Relaxed structures: P63/mmc Ta3AlC2(0001) on Fm-3m TaN(100)

8 cells of Ta3AlC2(0001) on 7 of TaN(100), with [11-20] along [011]; the film is strained by +1.8% and +0.7% in the plane and −1.0% along its normal. The learned potential PET-MAD placed the film on the substrate, for up to three pairs of terminations. DFT then relaxed up to 6 Å on each side of the interface, with the rest of the substrate held and the rest of the film rigid, and the same atoms of each slab alone.

The interface (16 Al, 32 C, 42 N and 90 Ta atoms), relaxed in r2SCAN+rVV10:
180
Lattice="3.1032 0 0 0 21.7221 0 0 0 44.8" pbc="T T F"
N 2.826 3.003 7.004
N 2.826 6.106 7.004
N 2.826 9.209 7.004
N 2.826 12.312 7.004
N 2.826 15.415 7.004
N 2.826 18.518 7.004
N 2.826 21.622 7.004
Ta 1.272 1.448 7.365
Ta 1.272 4.551 7.365
Ta 1.272 7.654 7.365
Ta 1.272 10.757 7.365
Ta 1.272 13.86 7.365
Ta 1.272 16.963 7.365
Ta 1.272 20.067 7.365
Ta 2.865 3.025 9.29
Ta 2.865 6.128 9.29
Ta 2.865 9.231 9.29
Ta 2.865 12.334 9.29
Ta 2.865 15.437 9.29
Ta 2.865 18.54 9.29
Ta 2.865 21.644 9.29
N 1.314 1.476 9.541
N 1.314 4.58 9.541
N 1.314 7.683 9.541
N 1.314 10.786 9.541
N 1.314 13.889 9.541
N 1.314 16.992 9.541
N 1.314 20.095 9.541
N 2.802 3.011 11.545
N 2.802 6.114 11.545
N 2.802 9.217 11.545
N 2.802 12.32 11.545
N 2.802 15.423 11.545
N 2.802 18.526 11.545
N 2.802 21.629 11.545
Ta 1.259 1.462 11.756
Ta 1.259 4.565 11.756
Ta 1.259 7.668 11.756
Ta 1.259 10.771 11.756
Ta 1.259 13.874 11.756
Ta 1.259 16.978 11.756
Ta 1.259 20.081 11.756
Ta 2.966 2.85 13.739
Ta 2.899 9.189 13.738
Ta 2.992 15.609 13.75
N 1.373 4.487 13.804
Ta 2.943 12.432 13.772
Ta 3.023 18.529 13.787
N 1.465 20.096 13.834
Ta 3.008 21.664 13.784
Ta 2.908 6.137 13.864
N 1.408 14.019 13.895
N 1.368 10.819 13.954
N 1.357 7.692 14.078
N 1.433 1.421 14.153
N 1.455 17.054 14.159
N 2.939 3.079 15.914
Ta 1.368 4.684 15.903
N 2.927 9.223 15.896
Ta 1.335 20.155 15.948
N 2.929 12.354 15.992
Ta 1.36 13.884 16.024
N 2.946 15.473 16.021
N 2.938 18.58 16.086
N 2.924 21.701 16.062
Ta 1.374 10.681 16.18
N 2.93 6.261 16.255
Ta 1.366 1.543 16.366
Ta 1.387 17.002 16.386
Ta 1.375 7.834 16.527
N 1.389 4.379 17.97
N 1.401 20.184 18.015
N 1.383 11.244 18.056
N 1.393 14.033 18.082
Ta 2.933 15.666 18.459
Ta 2.947 18.745 18.501
Ta 2.947 21.617 18.522
N 1.392 1.421 18.646
Ta 2.934 2.912 18.564
Ta 2.937 5.747 18.6
N 1.386 7.292 18.639
N 1.391 17.233 18.662
Ta 2.937 12.584 18.759
Ta 1.391 9.369 18.929
Ta 1.397 1.364 20.846
Ta 1.393 6.861 20.886
Ta 1.4 17.491 20.851
Ta 2.951 4.113 21.085
Ta 2.952 14.769 21.149
Ta 2.954 20.251 21.074
Ta 2.947 9.523 21.208
Ta 1.398 12.182 21.207
C 1.401 21.211 22.23
C 2.95 2.213 22.253
C 1.399 4.979 22.278
C 2.948 7.656 22.294
C 1.401 15.758 22.281
C 2.949 18.442 22.257
C 1.397 10.383 22.435
C 2.949 13.053 22.441
Ta 2.95 0.398 23.531
Ta 1.398 3.106 23.605
Ta 2.949 5.861 23.566
Ta 1.397 8.55 23.638
Ta 2.951 16.691 23.563
Ta 1.399 19.375 23.603
Ta 2.949 11.279 23.688
Ta 1.398 13.978 23.668
C 1.398 1.306 24.881
C 2.95 4.035 24.89
C 1.398 6.739 24.913
C 2.949 9.446 24.938
C 2.95 14.903 24.93
C 1.399 17.597 24.896
C 2.95 20.315 24.885
C 1.398 12.186 24.956
Ta 2.95 2.224 26.144
Ta 1.398 4.939 26.144
Ta 2.95 7.655 26.144
Ta 1.398 10.37 26.144
Ta 2.95 13.085 26.144
Ta 1.398 15.801 26.144
Ta 2.95 18.516 26.144
Ta 1.398 21.231 26.144
Al 2.95 0.417 28.349
Al 1.398 3.132 28.349
Al 2.95 5.848 28.349
Al 1.398 8.563 28.349
Al 2.95 11.278 28.349
Al 1.398 13.993 28.349
Al 2.95 16.709 28.349
Al 1.398 19.424 28.349
Ta 2.951 2.223 30.555
Ta 1.4 4.938 30.555
Ta 2.951 7.654 30.555
Ta 1.4 10.369 30.555
Ta 2.951 13.084 30.555
Ta 1.4 15.799 30.555
Ta 2.951 18.515 30.555
Ta 1.4 21.23 30.555
C 1.399 1.312 31.796
C 2.951 4.027 31.796
C 1.399 6.742 31.796
C 2.951 9.458 31.796
C 1.399 12.173 31.796
C 2.951 14.888 31.796
C 1.399 17.604 31.796
C 2.951 20.319 31.796
Ta 2.951 0.405 33.094
Ta 1.4 3.12 33.094
Ta 2.951 5.835 33.094
Ta 1.4 8.55 33.094
Ta 2.951 11.266 33.094
Ta 1.4 13.981 33.094
Ta 2.951 16.696 33.094
Ta 1.4 19.412 33.094
C 2.95 2.212 34.393
C 1.399 4.927 34.393
C 2.95 7.642 34.393
C 1.399 10.357 34.393
C 2.95 13.072 34.393
C 1.399 15.788 34.393
C 2.95 18.503 34.393
C 1.399 21.218 34.393
Ta 1.398 1.302 35.611
Ta 2.95 4.018 35.611
Ta 1.398 6.733 35.611
Ta 2.95 9.448 35.611
Ta 1.398 12.163 35.611
Ta 2.95 14.879 35.611
Ta 1.398 17.594 35.611
Ta 2.95 20.309 35.611
Al 2.953 0.396 37.787
Al 1.402 3.112 37.787
Al 2.953 5.827 37.787
Al 1.402 8.542 37.787
Al 2.953 11.258 37.787
Al 1.402 13.973 37.787
Al 2.953 16.688 37.787
Al 1.402 19.403 37.787

The strained slab of P63/mmc Ta3AlC2(0001) alone (16 Al, 32 C and 48 Ta atoms), relaxed in r2SCAN+rVV10:
96
Lattice="3.1032 0 0 0 21.7221 0 0 0 30.24" pbc="T T F"
Ta 1.331 1.23 6.804
Ta 2.883 3.945 6.804
Ta 1.331 6.66 6.804
Ta 2.883 9.376 6.804
Ta 1.331 12.091 6.804
Ta 2.883 14.806 6.804
Ta 1.331 17.522 6.804
Ta 2.883 20.237 6.804
C 2.882 2.154 7.967
C 1.331 4.869 7.968
C 2.882 7.584 7.967
C 1.331 10.299 7.968
C 2.882 13.015 7.967
C 1.331 15.729 7.968
C 2.882 18.445 7.967
C 1.331 21.16 7.968
Ta 2.882 0.343 9.28
Ta 1.331 3.057 9.28
Ta 2.882 5.774 9.28
Ta 1.331 8.488 9.28
Ta 2.882 11.204 9.28
Ta 1.331 13.918 9.28
Ta 2.882 16.634 9.28
Ta 1.331 19.349 9.28
C 1.331 1.258 10.601
C 2.882 3.973 10.6
C 1.331 6.688 10.601
C 2.882 9.404 10.6
C 1.331 12.119 10.601
C 2.882 14.834 10.601
C 1.331 17.549 10.601
C 2.882 20.265 10.601
Ta 2.882 2.191 11.824
Ta 1.331 4.907 11.824
Ta 2.882 7.622 11.824
Ta 1.331 10.337 11.824
Ta 2.882 13.052 11.824
Ta 1.331 15.768 11.824
Ta 2.882 18.483 11.824
Ta 1.331 21.198 11.824
Al 2.882 0.384 14.028
Al 1.331 3.099 14.028
Al 2.882 5.815 14.028
Al 1.331 8.53 14.028
Al 2.882 11.245 14.028
Al 1.331 13.96 14.028
Al 2.882 16.676 14.028
Al 1.331 19.391 14.028
Ta 2.884 2.19 16.234
Ta 1.332 4.905 16.234
Ta 2.884 7.621 16.234
Ta 1.332 10.336 16.234
Ta 2.884 13.051 16.234
Ta 1.332 15.766 16.234
Ta 2.884 18.482 16.234
Ta 1.332 21.197 16.234
C 1.332 1.279 17.475
C 2.883 3.994 17.475
C 1.332 6.71 17.475
C 2.883 9.425 17.475
C 1.332 12.14 17.475
C 2.883 14.855 17.475
C 1.332 17.571 17.475
C 2.883 20.286 17.475
Ta 2.884 0.372 18.773
Ta 1.333 3.087 18.773
Ta 2.884 5.802 18.773
Ta 1.333 8.518 18.773
Ta 2.884 11.233 18.773
Ta 1.333 13.948 18.773
Ta 2.884 16.663 18.773
Ta 1.333 19.379 18.773
C 2.883 2.179 20.072
C 1.331 4.894 20.072
C 2.883 7.609 20.072
C 1.331 10.324 20.072
C 2.883 13.04 20.072
C 1.331 15.755 20.072
C 2.883 18.47 20.072
C 1.331 21.185 20.072
Ta 1.331 1.27 21.291
Ta 2.883 3.985 21.291
Ta 1.331 6.7 21.291
Ta 2.883 9.415 21.291
Ta 1.331 12.13 21.291
Ta 2.883 14.846 21.291
Ta 1.331 17.561 21.291
Ta 2.883 20.276 21.291
Al 2.886 0.363 23.466
Al 1.335 3.079 23.466
Al 2.886 5.794 23.466
Al 1.335 8.509 23.466
Al 2.886 11.224 23.466
Al 1.335 13.94 23.466
Al 2.886 16.655 23.466
Al 1.335 19.37 23.466
